Relaxed structures from a DFT study of the ligand transfer O* + Hacac → O-H* + acac*, which hands acac to a top Zn atom (originally bonded to 3 O) on bare wurtzite ZnO(10-10)

They can include metastable forms and reference structures, such as a clean host or a free molecule. Learned potentials proposed many of the starting structures, and made any amorphous part.

A slab (C5H8O66Zn64), relaxed in r2SCAN+rVV10 with the first 64 atoms held:
143
Lattice="12.232 0 0 -5.4269 10.9622 0 0 0 27.5" pbc="T T F"
O 2.527 0.332 6
O 8.643 0.332 6
O 4.228 3.072 6
O 10.344 3.072 6
O -0.187 5.813 6
O 5.929 5.813 6
O 1.514 8.554 6
O 7.63 8.554 6
Zn 0.992 1.289 6.344
Zn 7.108 1.289 6.344
Zn 2.693 4.03 6.344
Zn 8.809 4.03 6.344
Zn -1.722 6.77 6.344
Zn 4.394 6.77 6.344
Zn -0.02 9.511 6.344
Zn 6.096 9.511 6.344
Zn 3.892 1.382 6.815
Zn 10.008 1.382 6.815
Zn -0.522 4.123 6.815
Zn 5.593 4.123 6.815
Zn 1.179 6.863 6.815
Zn 7.295 6.863 6.815
Zn -3.236 9.604 6.815
Zn 2.88 9.604 6.815
O 5.562 0.35 6.964
O 11.678 0.35 6.964
O 1.147 3.091 6.964
O 7.263 3.091 6.964
O 2.848 5.832 6.964
O 8.964 5.832 6.964
O -1.566 8.572 6.964
O 4.55 8.572 6.964
O 3.349 1.715 8.765
O 9.465 1.715 8.765
O -1.066 4.455 8.765
O 5.05 4.455 8.765
O 0.635 7.196 8.765
O 6.751 7.196 8.765
O -3.779 9.936 8.765
O 2.336 9.936 8.765
Zn 6.102 0.01 8.878
Zn 12.218 0.01 8.878
Zn 1.687 2.75 8.878
Zn 7.803 2.75 8.878
Zn 3.389 5.491 8.878
Zn 9.505 5.491 8.878
Zn -1.026 8.231 8.878
Zn 5.09 8.231 8.878
Zn 3.021 0.02 9.675
Zn 9.136 0.02 9.675
Zn 4.722 2.76 9.675
Zn 10.838 2.76 9.675
Zn 0.307 5.501 9.675
Zn 6.423 5.501 9.675
Zn 2.008 8.242 9.675
Zn 8.124 8.242 9.675
O 0.285 1.722 9.758
O 6.401 1.722 9.758
O 1.986 4.463 9.758
O 8.102 4.463 9.758
O -2.428 7.203 9.758
O 3.688 7.203 9.758
O -0.727 9.944 9.758
O 5.389 9.944 9.758
O 2.493 0.341 11.559
O 8.604 0.354 11.554
Zn 0.826 1.383 11.635
Zn 6.925 1.399 11.641
O 4.189 3.077 11.566
O 10.304 3.094 11.555
Zn 2.522 4.132 11.641
Zn 8.625 4.136 11.641
O -0.221 5.831 11.555
O 5.901 5.837 11.565
Zn -1.904 6.874 11.64
Zn 4.216 6.865 11.639
O 1.479 8.569 11.555
O 7.609 8.578 11.563
Zn -0.2 9.617 11.641
Zn 5.934 9.609 11.635
Zn 10.012 1.377 12.42
Zn -0.526 4.123 12.427
Zn 5.584 4.121 12.436
Zn 1.175 6.862 12.44
Zn 2.874 9.603 12.426
O 5.563 0.348 12.548
O 11.673 0.348 12.549
Zn 3.882 1.356 12.471
O 1.138 3.087 12.549
Zn 7.307 6.876 12.456
O -1.56 8.56 12.539
O 4.542 8.57 12.54
Zn -3.222 9.602 12.493
O 7.252 3.092 12.556
O 2.843 5.826 12.572
O 8.959 5.823 12.552
O 9.47 1.713 14.336
O -1.062 4.456 14.343
O 0.629 7.199 14.35
O 2.34 9.937 14.341
O 3.352 1.709 14.372
O 5.049 4.457 14.358
O 6.751 7.194 14.365
O -3.747 9.93 14.369
Zn 6.079 0.006 14.495
Zn 1.692 2.748 14.469
Zn 7.802 2.75 14.495
Zn 3.382 5.493 14.524
Zn 9.5 5.509 14.498
Zn 5.081 8.222 14.459
Zn -1.062 8.256 14.49
Zn -5.41 10.952 14.47
Zn -1.214 2.651 14.93
Zn 3.893 10.87 14.928
Zn 4.907 2.641 14.954
Zn 0.482 5.399 14.957
Zn 6.613 5.384 14.952
Zn 2.173 8.137 14.957
Zn -3.981 8.153 15.122
Zn -2.274 10.924 15.223
O 0.317 1.695 15.313
O 6.445 1.695 15.322
O 2.009 4.431 15.345
O 8.147 4.434 15.325
O -2.399 7.185 15.317
O 3.72 7.196 15.345
O -0.693 9.923 15.311
O 5.429 9.917 15.3
O 2.357 0.047 17.142
H -3.586 9.611 17.149
H 2.019 2.642 17.217
H 5.349 8.205 17.23
O -4.332 8.901 17.221
C 1.373 0.66 17.685
C 6.883 9.563 17.776
C 1.533 2.098 18.028
C 5.711 8.731 18.116
C -5.218 10.903 18.051
H 0.578 2.568 18.252
H 11.618 0.462 18.516
H 4.904 9.339 18.518
H 2.176 2.164 18.911
H 6.007 7.981 18.856

A slab (C5H8O66Zn64), relaxed in r2SCAN+rVV10 with the first 64 atoms held:
143
Lattice="12.232 0 0 -5.4269 10.9622 0 0 0 27.5" pbc="T T F"
O 2.527 0.332 6
O 8.643 0.332 6
O 4.228 3.072 6
O 10.344 3.072 6
O -0.187 5.813 6
O 5.929 5.813 6
O 1.514 8.554 6
O 7.63 8.554 6
Zn 0.992 1.289 6.344
Zn 7.108 1.289 6.344
Zn 2.693 4.03 6.344
Zn 8.809 4.03 6.344
Zn -1.722 6.77 6.344
Zn 4.394 6.77 6.344
Zn -0.02 9.511 6.344
Zn 6.096 9.511 6.344
Zn 3.892 1.382 6.815
Zn 10.008 1.382 6.815
Zn -0.522 4.123 6.815
Zn 5.593 4.123 6.815
Zn 1.179 6.863 6.815
Zn 7.295 6.863 6.815
Zn -3.236 9.604 6.815
Zn 2.88 9.604 6.815
O 5.562 0.35 6.964
O 11.678 0.35 6.964
O 1.147 3.091 6.964
O 7.263 3.091 6.964
O 2.848 5.832 6.964
O 8.964 5.832 6.964
O -1.566 8.572 6.964
O 4.55 8.572 6.964
O 3.349 1.715 8.765
O 9.465 1.715 8.765
O -1.066 4.455 8.765
O 5.05 4.455 8.765
O 0.635 7.196 8.765
O 6.751 7.196 8.765
O -3.779 9.936 8.765
O 2.336 9.936 8.765
Zn 6.102 0.01 8.878
Zn 12.218 0.01 8.878
Zn 1.687 2.75 8.878
Zn 7.803 2.75 8.878
Zn 3.389 5.491 8.878
Zn 9.505 5.491 8.878
Zn -1.026 8.231 8.878
Zn 5.09 8.231 8.878
Zn 3.021 0.02 9.675
Zn 9.136 0.02 9.675
Zn 4.722 2.76 9.675
Zn 10.838 2.76 9.675
Zn 0.307 5.501 9.675
Zn 6.423 5.501 9.675
Zn 2.008 8.242 9.675
Zn 8.124 8.242 9.675
O 0.285 1.722 9.758
O 6.401 1.722 9.758
O 1.986 4.463 9.758
O 8.102 4.463 9.758
O -2.428 7.203 9.758
O 3.688 7.203 9.758
O -0.727 9.944 9.758
O 5.389 9.944 9.758
O 2.489 0.339 11.563
O 8.603 0.351 11.556
Zn 0.816 1.388 11.642
Zn 6.923 1.388 11.641
O 4.195 3.091 11.56
O 10.307 3.087 11.557
Zn 2.517 4.134 11.643
Zn 8.628 4.131 11.639
O -0.219 5.834 11.557
O 5.902 5.838 11.557
Zn -1.899 6.877 11.64
Zn 4.224 6.872 11.641
O 1.477 8.578 11.556
O 7.593 8.567 11.554
Zn -0.198 9.625 11.641
Zn 5.923 9.61 11.641
Zn 3.886 1.378 12.433
Zn 10.012 1.373 12.43
Zn -0.525 4.121 12.432
Zn 5.596 4.133 12.441
Zn 1.185 6.862 12.43
Zn 2.879 9.602 12.435
O 7.252 3.083 12.548
O 8.966 5.822 12.539
Zn 7.304 6.863 12.47
O -1.568 8.575 12.544
Zn -3.251 9.585 12.46
O 5.555 0.35 12.577
O 11.675 0.343 12.559
O 1.141 3.087 12.555
O 2.847 5.829 12.557
O 4.541 8.571 12.552
O 9.462 1.708 14.342
O 5.051 4.446 14.348
O -1.076 4.463 14.341
O 0.643 7.207 14.343
O 3.349 1.711 14.353
O 6.776 7.187 14.352
O -3.773 9.929 14.362
O 2.335 9.94 14.351
Zn 6.097 0.012 14.527
Zn 12.224 0.007 14.511
Zn 1.68 2.753 14.503
Zn 7.797 2.754 14.476
Zn 3.389 5.488 14.508
Zn 9.473 5.513 14.484
Zn -1.04 8.235 14.473
Zn 5.113 8.218 14.484
Zn 4.903 2.645 14.948
Zn -1.223 2.659 14.942
Zn 0.474 5.4 14.941
Zn 2.204 8.128 14.948
Zn 3.899 10.864 14.946
Zn -2.227 10.864 14.956
Zn 6.56 5.405 15.064
Zn -3.988 8.179 15.168
O 0.309 1.707 15.327
O 2.008 4.448 15.324
O 8.139 4.429 15.318
O -2.386 7.187 15.306
O 3.737 7.182 15.323
O 5.426 9.911 15.32
O 6.442 1.709 15.357
O -0.695 9.913 15.353
H 6.584 7.008 17.092
O 6.287 6.026 17.204
O 7.628 8.084 17.18
H 7.102 3.489 17.42
H -1.912 8.325 17.435
C 7.183 5.491 18.033
C 8.46 7.553 17.993
C 6.958 4.066 18.342
C -2.542 8.313 18.333
C 8.227 6.252 18.502
H -2.802 9.347 18.565
H 5.928 3.913 18.671
H 7.65 3.707 19.099
H 8.935 5.809 19.186
H -1.988 7.867 19.156

A slab (C5H8O66Zn64), relaxed in r2SCAN+rVV10 with the first 64 atoms held:
143
Lattice="12.232 0 0 -5.4269 10.9622 0 0 0 27.5" pbc="T T F"
O 2.527 0.332 6
O 8.643 0.332 6
O 4.228 3.072 6
O 10.344 3.072 6
O -0.187 5.813 6
O 5.929 5.813 6
O 1.514 8.554 6
O 7.63 8.554 6
Zn 0.992 1.289 6.344
Zn 7.108 1.289 6.344
Zn 2.693 4.03 6.344
Zn 8.809 4.03 6.344
Zn -1.722 6.77 6.344
Zn 4.394 6.77 6.344
Zn -0.02 9.511 6.344
Zn 6.096 9.511 6.344
Zn 3.892 1.382 6.815
Zn 10.008 1.382 6.815
Zn -0.522 4.123 6.815
Zn 5.593 4.123 6.815
Zn 1.179 6.863 6.815
Zn 7.295 6.863 6.815
Zn -3.236 9.604 6.815
Zn 2.88 9.604 6.815
O 5.562 0.35 6.964
O 11.678 0.35 6.964
O 1.147 3.091 6.964
O 7.263 3.091 6.964
O 2.848 5.832 6.964
O 8.964 5.832 6.964
O -1.566 8.572 6.964
O 4.55 8.572 6.964
O 3.349 1.715 8.765
O 9.465 1.715 8.765
O -1.066 4.455 8.765
O 5.05 4.455 8.765
O 0.635 7.196 8.765
O 6.751 7.196 8.765
O -3.779 9.936 8.765
O 2.336 9.936 8.765
Zn 6.102 0.01 8.878
Zn 12.218 0.01 8.878
Zn 1.687 2.75 8.878
Zn 7.803 2.75 8.878
Zn 3.389 5.491 8.878
Zn 9.505 5.491 8.878
Zn -1.026 8.231 8.878
Zn 5.09 8.231 8.878
Zn 3.021 0.02 9.675
Zn 9.136 0.02 9.675
Zn 4.722 2.76 9.675
Zn 10.838 2.76 9.675
Zn 0.307 5.501 9.675
Zn 6.423 5.501 9.675
Zn 2.008 8.242 9.675
Zn 8.124 8.242 9.675
O 0.285 1.722 9.758
O 6.401 1.722 9.758
O 1.986 4.463 9.758
O 8.102 4.463 9.758
O -2.428 7.203 9.758
O 3.688 7.203 9.758
O -0.727 9.944 9.758
O 5.389 9.944 9.758
O 7.591 8.569 11.55
O 2.489 0.33 11.565
O 8.604 0.352 11.558
Zn 0.823 1.386 11.638
Zn 6.927 1.395 11.642
O 4.189 3.096 11.558
O 10.306 3.096 11.554
Zn 2.509 4.135 11.645
Zn 8.627 4.139 11.642
O -0.217 5.829 11.56
O 5.912 5.842 11.566
Zn -1.898 6.872 11.642
Zn 4.227 6.866 11.639
O 1.475 8.571 11.554
Zn -0.203 9.616 11.64
Zn 5.925 9.613 11.635
Zn 3.886 1.377 12.424
Zn 10.008 1.384 12.426
Zn -0.529 4.121 12.442
Zn 5.595 4.128 12.432
Zn 1.179 6.863 12.441
Zn 2.877 9.596 12.426
O 11.669 0.351 12.548
Zn 7.317 6.879 12.481
O 4.542 8.571 12.541
Zn -3.247 9.569 12.471
O 5.553 0.349 12.554
O 1.137 3.082 12.561
O 7.255 3.087 12.555
O 2.846 5.829 12.558
O 8.969 5.822 12.556
O -1.563 8.564 12.551
O 3.358 1.719 14.345
O 9.477 1.731 14.342
O 2.328 9.922 14.34
O 5.058 4.448 14.352
O -1.071 4.452 14.358
O 0.639 7.206 14.355
O 6.779 7.211 14.369
O -3.785 9.906 14.354
Zn 1.686 2.748 14.501
Zn 7.805 2.764 14.499
Zn 3.39 5.484 14.505
Zn 9.49 5.521 14.511
Zn -1.057 8.23 14.5
Zn 5.109 8.234 14.463
Zn 0.663 10.961 14.497
Zn 6.794 10.953 14.473
Zn 4.922 2.639 14.946
Zn -2.238 10.863 14.916
Zn 3.861 10.889 14.925
Zn -1.193 2.644 14.96
Zn 0.476 5.401 14.956
Zn 6.602 5.412 14.956
Zn 2.207 8.117 14.961
O 0.334 1.674 15.346
O 6.455 1.685 15.323
O 2.011 4.442 15.324
O 8.131 4.446 15.33
O -2.402 7.192 15.336
O 3.753 7.178 15.317
Zn -4 8.176 15.299
O -0.702 9.922 15.33
O 5.391 9.94 15.301
H 1.665 0.385 16.957
O 7.285 8.652 17.039
H -2.712 9.897 17.235
H 5.579 8.331 17.352
C -3.536 10.5 17.625
C -4.79 9.694 17.74
O 4.835 8.53 17.973
C 6.431 10.15 18.62
H -3.248 10.929 18.585
C 5.188 9.567 18.695
H 3.265 10.396 18.98
H 12.053 0.062 19.224
C 4.109 10.06 19.586
H 3.744 9.24 20.208
H 4.449 10.878 20.215
